Relaxed structures: P63/mmc Re(10-10) on R-3c NdAlO3(10-11)

4 cells of Re(10-10) on 2 of NdAlO3(10-11), with [1-210] along [1-210]; the film is strained by +2.5% and −3.4% in the plane and +0.6% along its normal. The learned potential PET-MAD placed the film on the substrate, for up to three pairs of terminations. DFT then relaxed up to 6 Å on each side of the interface, with the rest of the substrate held and the rest of the film rigid, and the same atoms of each slab alone.

The interface (Al18Nd18O54Re40), relaxed in r2SCAN+rVV10:
130
Lattice="-2.6784 4.5924 0 -7.874 -4.5924 0 0 0 46.08" pbc="T T F"
O -4.783 -2.648 6.975
Nd -2.859 -1.517 7.216
O -4.063 0.631 7.425
O -3.159 3.21 7.565
Al -2.914 1.622 8.442
Al -7.959 1.466 8.523
O -2.575 -0.174 9.283
O -7.935 -0.112 9.253
O -1.406 2.088 9.399
O -6.59 2.179 9.443
Nd -2.787 4.514 9.41
O -6.58 -2.408 9.478
Nd -5.328 -0.053 9.454
O -4.034 2.068 9.774
Al -7.997 -1.588 10.406
Al -2.694 -1.571 10.589
O -9.371 -0.769 11.458
O -4.111 -0.711 11.463
O -6.743 -0.7 11.6
O -1.472 -0.684 11.679
Nd -8.033 1.455 11.655
Nd -2.684 1.472 11.651
O -7.954 -3.029 11.753
O -5.463 1.584 11.833
Al -5.354 -0.056 12.722
Al -2.739 4.525 12.715
O -5.337 -1.719 13.628
O -2.739 2.873 13.628
Nd -7.975 -1.574 13.832
Nd -2.699 -1.574 13.832
O -9.188 0.506 13.832
O -3.912 0.506 13.832
O -6.55 0.651 14.037
O -1.273 0.651 14.037
Al -5.317 -3.101 14.916
Al -2.719 1.492 14.916
O -6.762 -2.26 15.796
O -4.164 2.332 15.796
O -4.124 -2.115 16
Nd -5.337 -0.035 16
Nd -0.06 -0.035 16
O -1.526 2.477 16
O -7.975 0.11 16.204
O -2.699 0.11 16.204
Al -7.955 -1.562 17.084
Al -2.678 -1.562 17.084
O -7.935 -3.234 17.963
O -5.337 1.358 17.963
Nd -5.296 -3.089 18.168
O -6.509 -1.009 18.168
Nd -2.699 1.503 18.168
O -3.911 3.583 18.168
O -9.147 -0.864 18.372
O -3.871 -0.864 18.372
Al -5.317 -0.023 19.251
Al -0.04 -0.023 19.251
O -6.762 0.817 20.131
O -1.486 0.817 20.131
O -6.722 -3.63 20.335
Nd -7.935 -1.55 20.335
Nd -2.658 -1.55 20.335
O -4.124 0.962 20.335
O -5.296 -1.405 20.54
O -2.699 3.187 20.54
Al -7.95 1.514 21.443
Al -2.667 1.511 21.429
O -7.921 -0.163 22.267
O -2.652 -0.167 22.301
Nd -5.278 0.018 22.442
Nd -0.04 -0.012 22.488
O -6.481 2.078 22.535
O -1.212 2.059 22.465
O -6.452 -2.374 22.743
O -3.857 2.195 22.763
Al -7.926 -1.528 23.544
Al -5.273 3.075 23.701
O -9.391 -0.778 24.372
O -4.058 -0.64 24.48
O -6.751 -0.491 24.628
O -1.383 -0.47 24.648
Nd -2.62 1.574 24.71
Nd -5.238 -2.937 24.752
O -7.96 -2.914 24.881
O -5.289 1.684 25.025
Al -5.296 0.028 25.532
Al -10.44 -0.014 25.676
O -8.912 0.637 26.5
O -2.53 3.009 26.693
Nd -7.912 -1.466 26.776
O -5.463 -1.203 26.755
Re -2.848 3.441 28.631
Re -5.284 -1.069 28.748
Re -1.535 1.02 28.98
Re -6.856 1.095 29.024
Re -6.764 -3.39 29.602
Re -2.861 -1.162 29.616
Re -4.137 1.206 29.609
Re -8.177 -1.136 29.719
Re -4.84 -2.251 31.228
Re -6.125 0.018 31.184
Re -0.845 0.037 31.204
Re -2.242 2.361 31.188
Re -7.499 -2.314 32.026
Re -8.721 0.073 32.028
Re -3.44 0.06 31.999
Re -4.905 2.288 32.028
Re -5.467 -1.118 33.617
Re -6.803 1.172 33.62
Re -1.542 1.168 33.615
Re -2.867 3.468 33.614
Re -6.768 -3.422 34.43
Re -8.107 -1.126 34.43
Re -2.831 -1.126 34.43
Re -4.17 1.17 34.43
Re -4.8 -2.275 36.036
Re -6.139 0.021 36.036
Re -0.863 0.021 36.036
Re -2.202 2.317 36.036
Re -7.437 -2.275 36.844
Re -8.777 0.022 36.844
Re -3.5 0.022 36.844
Re -4.84 2.318 36.844
Re -5.467 -1.123 38.439
Re -6.806 1.173 38.439
Re -1.53 1.173 38.439
Re -2.869 3.469 38.439
Re -6.766 -3.423 39.096
Re -8.105 -1.127 39.096
Re -2.829 -1.127 39.096
Re -4.168 1.169 39.096

The strained slab of P63/mmc Re(10-10) alone (Re40), relaxed in r2SCAN+rVV10:
40
Lattice="-2.6784 4.5924 0 -7.874 -4.5924 0 0 0 24" pbc="T T F"
Re -5.349 -1.432 6.893
Re -6.688 0.864 6.893
Re -1.411 0.864 6.893
Re -2.751 3.16 6.893
Re -6.648 -3.728 7.583
Re -7.987 -1.431 7.583
Re -2.711 -1.431 7.583
Re -4.05 0.865 7.583
Re -4.68 -2.58 9.15
Re -6.019 -0.284 9.15
Re -0.743 -0.284 9.15
Re -2.082 2.013 9.15
Re -7.317 -2.579 9.985
Re -8.656 -0.283 9.985
Re -3.38 -0.283 9.985
Re -4.719 2.013 9.985
Re -5.349 -1.432 11.581
Re -6.688 0.865 11.581
Re -1.412 0.865 11.581
Re -2.751 3.161 11.581
Re -6.648 -3.728 12.396
Re -7.987 -1.432 12.396
Re -2.711 -1.432 12.396
Re -4.05 0.865 12.396
Re -4.68 -2.58 14.002
Re -6.019 -0.284 14.002
Re -0.743 -0.284 14.002
Re -2.082 2.012 14.002
Re -7.318 -2.58 14.81
Re -8.657 -0.284 14.81
Re -3.381 -0.284 14.81
Re -4.72 2.012 14.81
Re -5.347 -1.429 16.405
Re -6.686 0.867 16.405
Re -1.41 0.867 16.405
Re -2.749 3.163 16.405
Re -6.646 -3.728 17.062
Re -7.985 -1.432 17.062
Re -2.709 -1.432 17.062
Re -4.048 0.864 17.062
